Relaxed structures from a DFT study of Y in place of Hf at the 180° domain wall on (100) in polar orthorhombic (Pca21) Hf0.5Zr0.5O2

They can include metastable forms and reference structures, such as a clean host or a free molecule. Learned potentials proposed many of the starting structures, and made any amorphous part.

The defect with the wall at one place (Hf31O128YZr32, charge -1), relaxed in r2SCAN+rVV10:
192
Lattice="5.0629 5.039 0 -5.0629 5.039 0 0.1845 -0.3159 42.0486" pbc="T T T"
O -1.275 3.876 0.127
O 3.788 3.876 0.127
O -3.852 6.123 0.473
O 1.211 6.123 0.473
Hf -0.18 2.443 1.154
Hf -0.18 7.482 1.154
Zr -2.67 4.796 1.461
Zr 2.393 4.796 1.461
O -1.008 5.89 2.119
O 4.055 5.89 2.119
O 1.11 3.424 2.483
O 1.11 8.463 2.483
O -1.412 3.457 2.733
O -1.412 8.496 2.733
O -3.474 5.819 3.199
O 1.589 5.819 3.199
Hf -0.17 4.812 3.778
Hf -0.17 9.851 3.778
Zr 2.381 2.437 4.095
Zr 2.381 7.476 4.095
O -0.876 1.445 4.68
O -0.875 6.484 4.68
O 1.119 3.83 5.123
O 1.119 8.869 5.123
O -1.401 3.827 5.339
O 3.662 3.827 5.34
O -3.401 6.515 5.858
O 1.661 6.515 5.859
Hf -0.144 2.482 6.405
Hf -0.144 7.521 6.404
Zr -2.665 4.826 6.729
Zr 2.398 4.826 6.729
O -0.836 5.828 7.274
O 4.227 5.829 7.274
O 1.134 3.456 7.764
O 1.134 8.495 7.764
O -1.381 3.462 7.955
O -1.381 8.501 7.955
O -3.365 5.813 8.492
O 1.698 5.812 8.491
Hf -0.128 4.831 9.029
Hf 4.935 4.831 9.029
Zr 2.41 2.481 9.36
Zr 2.41 7.52 9.361
O -0.808 1.494 9.887
O -0.808 6.533 9.886
O -3.914 3.871 10.391
O 1.149 3.871 10.392
O -1.369 3.861 10.573
O 3.693 3.862 10.572
O -3.349 6.56 11.117
O 1.714 6.56 11.116
Hf -0.11 2.513 11.656
Hf -0.11 7.552 11.655
Zr -2.635 4.856 11.988
Zr 2.427 4.855 11.988
O -0.795 0.814 12.505
O -0.793 5.851 12.504
O 1.163 3.479 13.016
O 1.163 8.518 13.016
O -1.35 3.493 13.199
O -1.351 8.531 13.195
O -3.331 5.838 13.733
O 1.731 5.837 13.735
Hf -0.097 4.858 14.284
Hf 4.967 4.857 14.282
Zr 2.439 2.509 14.614
Zr 2.441 7.547 14.617
O -0.779 1.518 15.132
O -0.783 6.559 15.126
O -3.881 3.903 15.634
O 1.18 3.901 15.635
O -1.337 3.881 15.831
O 3.727 3.887 15.821
O 1.729 1.544 16.347
O 1.734 6.582 16.345
Hf -0.078 2.54 16.917
Hf -0.076 7.582 16.912
Zr -2.607 4.892 17.246
Zr 2.453 4.885 17.239
O -0.8 0.863 17.774
O -0.779 5.891 17.75
O 1.198 3.512 18.252
O 1.197 8.553 18.253
O -1.311 3.544 18.479
O 3.745 3.517 18.457
O -3.346 5.9 18.942
O 1.713 5.891 18.936
Hf -0.062 4.902 19.544
Hf 4.997 4.889 19.55
Zr -2.578 2.525 19.875
Zr 2.455 2.531 19.869
O -0.754 1.548 20.424
O -0.904 6.484 20.416
O -3.815 3.937 20.851
O 1.178 3.893 20.885
O 3.718 3.977 21.067
O -1.307 3.896 21.181
O 1.743 6.474 21.458
O 1.638 1.512 21.562
Hf -0.016 2.572 22.205
Y 0.016 7.565 22.237
Zr -2.588 4.944 22.491
Zr 2.503 4.912 22.467
O -1.241 1.281 23.171
O -1.3 6.243 23.304
O 1.355 3.542 23.527
O -3.642 3.597 23.629
O -1.106 3.704 23.804
O 3.888 3.765 23.85
O 1.276 1.026 24.149
O 1.341 6.036 24.105
Zr -2.266 2.31 24.804
Zr -2.299 7.336 24.811
Hf 0.219 4.682 25.1
Hf 0.235 9.691 25.13
O -1.45 5.731 25.801
O 3.624 5.744 25.776
O 1.488 3.348 26.175
O 1.503 8.354 26.208
O -1.013 3.326 26.428
O -1.02 8.361 26.445
O -4.04 5.729 26.875
O 1.017 5.736 26.858
Zr -2.261 4.705 27.438
Zr 2.793 4.716 27.424
Hf 0.262 2.344 27.751
Hf 0.263 7.383 27.763
O 3.532 6.396 28.344
O -1.527 6.388 28.356
O -3.55 3.709 28.844
O 1.514 3.707 28.826
O -0.996 3.724 29.045
O 4.063 3.728 29.048
O 0.979 1.344 29.531
O 0.989 6.375 29.528
Zr -2.257 2.352 30.063
Zr -2.26 7.392 30.06
Hf -4.787 4.697 30.39
Hf 0.276 4.697 30.389
O -1.533 5.696 30.949
O 3.529 5.696 30.948
O 1.533 3.354 31.469
O 1.534 8.39 31.474
O -0.984 3.339 31.666
O -0.984 8.379 31.667
O 0.985 0.683 32.161
O 0.983 5.722 32.161
Zr -2.242 4.731 32.689
Zr 2.82 4.732 32.689
Hf 0.295 2.379 33.019
Hf 0.295 7.418 33.02
O -1.525 6.434 33.568
O 3.538 6.434 33.567
O -3.515 3.746 34.095
O 1.547 3.745 34.094
O -0.967 3.755 34.292
O 4.095 3.755 34.292
O 1.006 1.38 34.779
O 1.008 6.418 34.779
Zr -2.23 2.384 35.32
Zr -2.231 7.422 35.32
Hf -4.751 4.728 35.645
Hf 0.312 4.729 35.645
O -1.491 5.736 36.199
O 3.572 5.736 36.199
O -3.494 3.385 36.713
O 1.569 3.385 36.713
O -0.952 3.381 36.932
O -0.952 8.42 36.932
O 1.044 0.728 37.374
O 1.044 5.766 37.374
Zr -2.213 4.774 37.956
Zr 2.85 4.774 37.955
Hf 0.338 2.398 38.272
Hf 0.338 7.438 38.272
O -1.419 1.391 38.857
O -1.42 6.43 38.857
O -3.483 3.753 39.32
O 1.579 3.753 39.32
O -0.943 3.787 39.571
O 4.12 3.787 39.571
O 1.176 1.322 39.937
O 1.176 6.361 39.936
Zr -2.224 2.414 40.589
Zr 2.839 2.414 40.589
Hf -4.715 4.767 40.897
Hf 0.348 4.767 40.897
O -1.044 1.087 41.583
O -1.044 6.126 41.583
O 1.442 3.334 41.927
O 1.442 8.373 41.927

The defect with the wall at one place (Hf31O128YZr32, charge -1), relaxed in r2SCAN+rVV10:
192
Lattice="5.0629 5.039 0 -5.0629 5.039 0 0.1845 -0.3159 42.0486" pbc="T T T"
O -1.275 3.876 0.127
O 3.788 3.876 0.127
O -3.854 6.107 0.489
O 1.209 6.107 0.489
Hf -0.202 2.413 1.151
Hf -0.202 7.453 1.151
Zr -2.689 4.755 1.47
Zr 2.374 4.755 1.47
O -1.02 5.847 2.12
O 4.043 5.847 2.12
O 1.096 3.366 2.487
O 1.096 8.405 2.487
O -1.432 3.404 2.731
O -1.432 8.443 2.731
O -3.491 5.75 3.21
O 1.572 5.751 3.21
Hf -0.184 4.74 3.779
Hf -0.184 9.779 3.779
Zr 2.367 2.366 4.096
Zr 2.367 7.406 4.096
O -0.896 1.363 4.681
O -0.896 6.402 4.681
O 1.098 3.742 5.128
O 1.098 8.781 5.128
O -1.417 3.739 5.34
O 3.645 3.739 5.34
O -3.415 6.421 5.86
O 1.648 6.421 5.86
Hf -0.167 2.374 6.406
Hf -0.167 7.413 6.405
Zr -2.689 4.723 6.729
Zr 2.374 4.723 6.729
O -0.852 5.713 7.274
O 4.211 5.713 7.274
O 1.114 3.335 7.765
O 1.114 8.374 7.765
O -1.406 3.34 7.953
O -1.406 8.379 7.953
O -3.39 5.683 8.493
O 1.673 5.683 8.493
Hf -0.149 4.69 9.028
Hf -0.149 9.729 9.028
Zr 2.389 2.346 9.359
Zr 2.389 7.385 9.36
O -0.834 1.348 9.884
O -0.834 6.387 9.883
O 1.122 3.718 10.394
O 1.122 8.757 10.393
O -1.391 3.709 10.571
O 3.671 3.71 10.57
O -3.368 6.401 11.115
O 1.696 6.401 11.115
Hf -0.139 2.338 11.653
Hf -0.139 7.377 11.652
Zr -2.664 4.686 11.986
Zr 2.398 4.686 11.986
O -0.814 5.669 12.5
O 4.247 5.671 12.502
O 1.136 3.292 13.016
O 1.137 8.33 13.015
O -1.383 3.304 13.19
O -1.383 8.342 13.187
O -3.358 5.641 13.736
O 1.704 5.64 13.737
Hf -0.124 4.65 14.28
Hf -0.123 9.688 14.278
Zr 2.412 2.311 14.61
Zr 2.414 7.348 14.613
O -0.803 1.311 15.121
O -0.808 6.353 15.114
O 1.146 3.684 15.639
O 1.147 8.723 15.636
O -1.367 3.664 15.816
O 3.695 3.673 15.81
O -3.347 6.363 16.349
O 1.723 6.363 16.352
Hf -0.112 2.298 16.905
Hf -0.113 7.339 16.901
Zr -2.639 4.657 17.24
Zr 2.42 4.65 17.24
O -0.779 5.621 17.721
O 4.254 5.639 17.75
O 1.164 3.254 18.256
O 1.163 8.295 18.253
O -1.354 3.275 18.45
O -1.357 8.292 18.425
O -3.345 5.623 18.959
O 1.712 5.612 18.978
Hf -0.099 4.609 19.53
Hf -0.095 9.641 19.531
Zr 2.431 2.279 19.862
Zr 2.46 7.311 19.865
O -0.866 6.247 20.344
O -0.714 1.301 20.362
O 1.147 3.64 20.905
O 1.208 8.707 20.857
O 3.678 3.7 21.025
O -1.344 3.614 21.134
O -3.327 6.332 21.625
O 1.874 6.287 21.568
Hf -0.089 2.241 22.165
Y -0.068 7.25 22.205
Zr -2.644 4.622 22.498
Zr 2.464 4.607 22.481
O 4.256 5.59 23.054
O -0.954 5.529 23.174
O 1.171 3.269 23.526
O 1.225 8.365 23.62
O -1.318 3.126 23.791
O -1.373 8.326 23.85
O -3.512 5.734 24.21
O 1.519 5.716 24.158
Hf -0.089 4.538 24.78
Hf -0.055 9.634 24.815
Zr 2.443 2.242 25.124
Zr 2.399 7.278 25.121
O -1.222 5.896 25.827
O 3.806 5.896 25.794
O -3.721 3.712 26.208
O 1.349 3.701 26.175
O -1.153 3.429 26.423
O -1.142 8.479 26.456
O 1.398 1.231 26.82
O 1.4 6.274 26.812
Zr -2.241 4.908 27.43
Zr 2.817 4.908 27.431
Hf 0.255 2.579 27.755
Hf 0.254 7.616 27.768
O -1.39 1.468 28.402
O -1.394 6.506 28.416
O -3.525 3.899 28.828
O 1.536 3.899 28.814
O -0.978 3.894 29.053
O 4.083 3.894 29.066
O 1.047 1.504 29.513
O 1.057 6.535 29.512
Zr -2.226 2.501 30.06
Zr 2.833 2.5 30.063
Hf -4.76 4.879 30.39
Hf 0.301 4.878 30.389
O -1.495 5.859 30.977
O 3.568 5.861 30.975
O -3.509 3.504 31.462
O 1.553 3.508 31.459
O -0.959 3.488 31.669
O -0.96 8.528 31.674
O 1.023 0.833 32.156
O 1.019 5.87 32.155
Zr -2.222 4.855 32.694
Zr 2.84 4.857 32.694
Hf 0.311 2.512 33.018
Hf 0.311 7.552 33.019
O -1.494 1.512 33.575
O -1.495 6.55 33.576
O -3.496 3.856 34.095
O 1.567 3.856 34.093
O -0.952 3.866 34.296
O 4.11 3.866 34.297
O 1.024 1.482 34.778
O 1.026 6.52 34.777
Zr -2.21 2.475 35.323
Zr 2.853 2.475 35.323
Hf -4.732 4.828 35.646
Hf 0.331 4.828 35.645
O -1.478 5.821 36.203
O 3.585 5.822 36.203
O -3.482 3.465 36.713
O 1.581 3.465 36.713
O -0.935 3.459 36.932
O -0.935 8.498 36.932
O 1.063 0.801 37.374
O 1.063 5.84 37.374
Zr -2.202 4.835 37.956
Zr 2.861 4.835 37.956
Hf 0.347 2.461 38.272
Hf 0.347 7.5 38.273
O -1.405 1.449 38.851
O -1.406 6.487 38.851
O -3.468 3.795 39.325
O 1.595 3.795 39.325
O -0.933 3.836 39.571
O 4.13 3.835 39.571
O 1.185 1.353 39.939
O 1.185 6.392 39.939
Zr -2.21 2.445 40.583
Zr 2.853 2.445 40.583
Hf -4.697 4.787 40.902
Hf 0.366 4.787 40.902
O -1.045 1.093 41.571
O -1.045 6.132 41.571
O 1.438 3.325 41.93
O 1.438 8.364 41.93

The defect with the wall at one place (Hf31O128YZr32, charge -1), relaxed in r2SCAN+rVV10:
192
Lattice="5.0629 5.039 0 -5.0629 5.039 0 0.1845 -0.3159 42.0486" pbc="T T T"
O -1.286 3.878 0.129
O 3.777 3.878 0.129
O -3.862 6.125 0.474
O 1.201 6.125 0.474
Hf -0.19 2.447 1.154
Hf -0.19 7.486 1.154
Zr -2.681 4.8 1.46
Zr 2.382 4.8 1.46
O -1.022 5.896 2.12
O 4.041 5.895 2.12
O 1.097 3.432 2.484
O 1.097 8.471 2.484
O -1.424 3.463 2.735
O -1.424 8.502 2.735
O -3.488 5.827 3.2
O 1.575 5.827 3.2
Hf -0.184 4.822 3.777
Hf 4.879 4.821 3.777
Zr 2.366 2.446 4.094
Zr 2.366 7.485 4.094
O -0.891 1.454 4.681
O -0.891 6.493 4.681
O 1.103 3.84 5.124
O 1.103 8.879 5.124
O -1.418 3.838 5.34
O 3.645 3.838 5.34
O -3.419 6.527 5.859
O 1.644 6.526 5.859
Hf -0.161 2.494 6.404
Hf -0.161 7.533 6.403
Zr -2.683 4.838 6.728
Zr 2.38 4.838 6.728
O -0.855 5.842 7.273
O 4.208 5.842 7.273
O 1.114 3.47 7.765
O 1.114 8.509 7.765
O -1.4 3.475 7.955
O -1.4 8.514 7.954
O -3.384 5.827 8.492
O 1.679 5.827 8.492
Hf -0.149 4.848 9.027
Hf 4.914 4.847 9.027
Zr 2.388 2.497 9.359
Zr 2.389 7.536 9.359
O -0.828 1.512 9.885
O -0.829 6.551 9.885
O -3.937 3.889 10.392
O 1.126 3.889 10.393
O -1.393 3.881 10.57
O 3.67 3.881 10.57
O -3.37 6.58 11.118
O 1.693 6.58 11.118
Hf -0.135 2.533 11.653
Hf -0.134 7.571 11.652
Zr -2.66 4.874 11.986
Zr 2.402 4.873 11.986
O -0.818 0.832 12.501
O -0.815 5.869 12.499
O 1.135 3.499 13.018
O 1.136 8.538 13.018
O -1.378 3.511 13.192
O 3.684 3.51 13.188
O -3.351 5.857 13.736
O 1.711 5.855 13.738
Hf -0.126 4.881 14.279
Hf 4.938 4.88 14.277
Zr 2.411 2.535 14.61
Zr 2.413 7.571 14.614
O -0.797 1.549 15.122
O -0.801 6.592 15.115
O -3.913 3.928 15.638
O 1.148 3.928 15.64
O -1.37 3.91 15.813
O 3.692 3.918 15.808
O 1.714 1.578 16.354
O 1.723 6.617 16.359
Hf -0.109 2.566 16.904
Hf -0.11 7.607 16.902
Zr -2.635 4.915 17.239
Zr 2.423 4.909 17.241
O -0.805 0.87 17.747
O -0.776 5.888 17.715
O 1.161 3.534 18.263
O 1.161 8.575 18.259
O 3.707 3.531 18.423
O -1.353 3.552 18.445
O -3.33 5.909 18.962
O 1.727 5.897 18.986
Hf -0.103 4.914 19.526
Hf 4.967 4.909 19.527
Zr -2.604 2.57 19.867
Zr 2.429 2.573 19.866
O -0.847 6.572 20.327
O -0.698 1.62 20.355
O -3.849 3.995 20.861
O 1.152 3.966 20.913
O 3.674 4.03 21.012
O -1.345 3.94 21.109
O 1.887 6.63 21.599
O 1.757 1.631 21.652
Hf -0.088 2.596 22.158
Y -0.077 7.615 22.191
Zr -2.631 4.937 22.5
Zr 2.462 4.928 22.48
O -0.762 0.894 23.039
O -0.889 5.854 23.117
O 1.158 3.597 23.544
O 1.21 8.697 23.632
O -1.337 3.504 23.765
O 3.679 3.659 23.836
O 1.649 5.99 24.222
O -3.383 6.001 24.271
Hf -0.114 4.948 24.778
Hf 4.979 4.992 24.808
Zr -2.661 2.604 25.119
Zr 2.433 2.609 25.126
O -0.852 6.621 25.745
O -0.876 1.579 25.752
O -3.898 3.985 26.208
O 1.175 3.975 26.178
O -1.348 3.996 26.411
O 3.725 3.986 26.453
O 1.592 6.595 26.845
O 1.583 1.56 26.855
Hf -0.073 2.653 27.421
Hf -0.068 7.682 27.434
Zr -2.636 4.989 27.748
Zr 2.436 4.989 27.746
O -1.212 1.319 28.45
O -1.217 6.354 28.451
O 1.336 3.529 28.805
O 1.34 8.564 28.814
O -1.156 3.789 29.048
O 3.908 3.785 29.066
O -3.651 5.987 29.438
O 1.411 5.992 29.435
Zr -2.247 2.323 30.058
Zr -2.25 7.36 30.062
Hf 0.249 4.658 30.378
Hf 0.248 9.694 30.384
O -1.391 5.766 31.035
O 3.671 5.767 31.037
O 1.529 3.334 31.434
O 1.53 8.371 31.439
O -0.985 3.341 31.678
O -0.986 8.38 31.686
O 1.054 0.696 32.125
O 1.051 5.734 32.124
Zr -2.235 4.73 32.688
Zr 2.827 4.732 32.688
Hf 0.295 2.349 33.011
Hf 0.296 7.388 33.012
O -1.493 6.402 33.602
O 3.57 6.404 33.601
O -3.518 3.722 34.075
O 1.544 3.721 34.073
O -0.969 3.737 34.299
O 4.094 3.737 34.301
O 1.026 1.352 34.764
O 1.028 6.39 34.764
Zr -2.231 2.374 35.323
Zr -2.231 7.412 35.323
Hf -4.756 4.718 35.64
Hf 0.307 4.718 35.64
O -1.481 5.733 36.211
O 3.582 5.734 36.211
O -3.502 3.381 36.706
O 1.561 3.381 36.705
O -0.959 3.374 36.937
O -0.959 8.413 36.938
O 1.048 0.727 37.369
O 1.047 5.766 37.369
Zr -2.218 4.77 37.956
Zr 2.845 4.77 37.956
Hf 0.331 2.391 38.27
Hf 0.331 7.43 38.27
O -1.421 1.383 38.864
O -1.421 6.422 38.864
O -3.493 3.747 39.317
O 1.57 3.746 39.316
O -0.951 3.782 39.574
O 4.111 3.782 39.574
O 1.172 1.315 39.935
O 1.172 6.354 39.935
Zr -2.233 2.412 40.589
Zr 2.829 2.412 40.589
Hf -4.726 4.766 40.895
Hf 0.337 4.766 40.895
O -1.052 1.088 41.585
O -1.052 6.127 41.585
O 1.431 3.336 41.926
O 1.431 8.375 41.926
